Relaxed point defects in ZrMn4Al8 (I4/mmm)

Each is one defect in a periodic cell, named by the atoms that it adds and removes. Nearby atoms may have rearranged, and its site needn't be the most stable one. Unless it was free, the lattice is the bulk crystal's, which may come from another functional.

One Zr vacancy (Al32Mn16Zr3, net moment 39.7 μB), relaxed in r2SCAN:
51
Lattice="8.6736 0 -5.1589 0 -8.6736 -5.1589 -8.6736 0 -5.1589" pbc="T T T"
Al 0 -6.738 -12.876
Mn -2.172 -6.501 -11.603
Mn 2.172 -6.501 -11.603
Al -4.351 -6.26 -10.318
Al 4.351 -6.26 -10.318
Al 0 -5.708 -10.318
Al -2.414 -4.322 -10.318
Al 2.414 -4.322 -10.318
Al 0 -2.64 -10.318
Mn -6.486 -6.486 -8.998
Mn -2.172 -6.501 -9.033
Mn 2.172 -6.501 -9.033
Mn 6.486 -6.486 -8.998
Mn -2.188 -2.188 -8.998
Mn 2.188 -2.188 -8.998
Al 0 -6.738 -7.759
Al -4.337 -7.268 -7.738
Al 4.337 -7.268 -7.738
Al -7.268 -4.337 -7.738
Zr -4.337 -4.337 -7.738
Al -1.405 -4.337 -7.738
Al 1.405 -4.337 -7.738
Zr 4.337 -4.337 -7.738
Al 7.268 -4.337 -7.738
Al 0 -1.935 -7.717
Al -4.337 -1.405 -7.738
Al 4.337 -1.405 -7.738
Al -1.935 0 -7.717
Al 1.935 0 -7.717
Mn -2.188 -6.486 -6.479
Mn 2.188 -6.486 -6.479
Mn -6.486 -2.188 -6.479
Mn 6.486 -2.188 -6.479
Mn -2.172 -2.172 -6.444
Mn 2.172 -2.172 -6.444
Al 0 -6.034 -5.159
Al -2.414 -4.351 -5.159
Al 2.414 -4.351 -5.159
Al 0 -2.965 -5.159
Al -4.351 -2.414 -5.159
Al 4.351 -2.414 -5.159
Al -6.034 0 -5.159
Al -2.965 0 -5.159
Zr 0 0 -5.159
Al 2.965 0 -5.159
Al 6.034 0 -5.159
Mn -2.172 -2.172 -3.874
Mn 2.172 -2.172 -3.874
Al 0 -1.935 -2.601
Al -1.935 0 -2.601
Al 1.935 0 -2.601

One Mn vacancy (Al32Mn15Zr4, net moment 35.6 μB), relaxed in r2SCAN:
51
Lattice="8.6736 0 -5.1589 0 -8.6736 -5.1589 -8.6736 0 -5.1589" pbc="T T T"
Al -1.901 -8.664 -12.896
Al 1.932 -8.629 -12.93
Al 0.044 -6.742 -12.93
Mn -2.168 -6.505 -11.608
Mn 2.186 -6.487 -11.615
Al -2.944 -8.662 -10.306
Al 5.718 -8.666 -10.316
Al -4.381 -6.269 -10.285
Al 4.352 -6.242 -10.282
Al -0.014 -5.757 -10.309
Al -2.436 -4.347 -10.319
Al 2.432 -4.322 -10.282
Al 0.007 -2.955 -10.316
Mn -2.22 -6.494 -9.022
Mn 2.168 -6.505 -9.028
Mn 6.557 -6.516 -9.035
Mn -2.168 -2.168 -9.028
Mn 2.157 -2.116 -9.035
Al -0.015 -6.769 -7.774
Al 4.351 -7.254 -7.748
Al -4.324 -7.25 -7.708
Al -7.25 -4.324 -7.708
Zr -4.286 -4.286 -7.701
Al -1.381 -4.344 -7.74
Al 1.42 -4.323 -7.748
Zr 4.345 -4.329 -7.72
Al 7.281 -4.348 -7.75
Al 0.01 -1.901 -7.737
Al -4.344 -1.381 -7.74
Al 4.326 -1.393 -7.75
Mn 6.499 -2.175 -6.452
Mn -2.168 -6.505 -6.449
Mn 2.151 -6.523 -6.441
Mn -6.505 -2.168 -6.449
Mn -2.162 -2.162 -6.445
Mn 2.168 -2.168 -6.449
Al -0.013 -5.761 -5.189
Al -2.423 -4.337 -5.157
Al -4.337 -2.423 -5.157
Al 4.327 -2.436 -5.16
Zr 8.623 -0.051 -5.196
Al -5.761 -0.013 -5.189
Zr -0.008 -0.008 -5.177
Al 2.405 -4.381 -5.126
Al 0.011 -2.944 -5.148
Al 2.917 -0.014 -5.15
Mn -2.168 -2.168 -3.869
Mn 2.18 -2.22 -3.863
Al 0 -1.914 -2.582
Al -1.914 0 -2.582
Al 1.905 -0.015 -2.615

One Al vacancy (Al31Mn16Zr4, net moment 39.6 μB), relaxed in r2SCAN:
51
Lattice="8.6736 0 -5.1589 0 -8.6736 -5.1589 -8.6736 0 -5.1589" pbc="T T T"
Al -0.007 -6.768 -12.889
Mn -2.189 -6.515 -11.608
Mn 2.164 -6.509 -11.607
Al -4.356 -6.25 -10.318
Al 4.337 -6.256 -10.318
Al -0.009 -5.749 -10.318
Al -2.445 -4.341 -10.318
Al 2.426 -4.345 -10.318
Al -0.018 -2.929 -10.318
Mn -6.519 -6.517 -9.035
Mn -2.189 -6.515 -9.028
Mn 2.164 -6.509 -9.028
Mn 6.507 -6.502 -9.026
Mn -2.166 -2.171 -9.026
Mn 2.154 -2.156 -9.035
Al 4.343 -7.269 -7.753
Al -4.331 -1.405 -7.753
Al 1.928 0 -7.764
Al -4.331 -7.269 -7.724
Al -0.007 -6.768 -7.747
Al -7.27 -4.337 -7.738
Zr -4.332 -4.337 -7.738
Al -1.407 -4.337 -7.738
Al 1.403 -4.337 -7.738
Zr 4.342 -4.337 -7.738
Al 7.267 -4.337 -7.738
Al -0.007 -1.906 -7.73
Al 4.343 -1.405 -7.724
Al -1.912 0 -7.747
Mn -2.166 -6.502 -6.451
Mn 6.507 -2.171 -6.451
Mn 2.154 -6.517 -6.441
Mn -6.519 -2.156 -6.441
Mn -2.189 -2.158 -6.449
Mn 2.164 -2.164 -6.448
Al -0.018 -5.745 -5.159
Al -2.445 -4.333 -5.159
Al 2.426 -4.329 -5.159
Al -0.009 -2.925 -5.159
Al -4.356 -2.423 -5.159
Al 4.337 -2.418 -5.159
Zr -8.581 0 -5.159
Al -2.951 0 -5.159
Zr 0.011 0 -5.159
Al 2.93 0 -5.159
Al 5.774 0 -5.159
Mn -2.189 -2.158 -3.869
Mn 2.164 -2.164 -3.869
Al -0.007 -1.906 -2.588
Al -1.912 0 -2.571
Al 1.928 0 -2.554
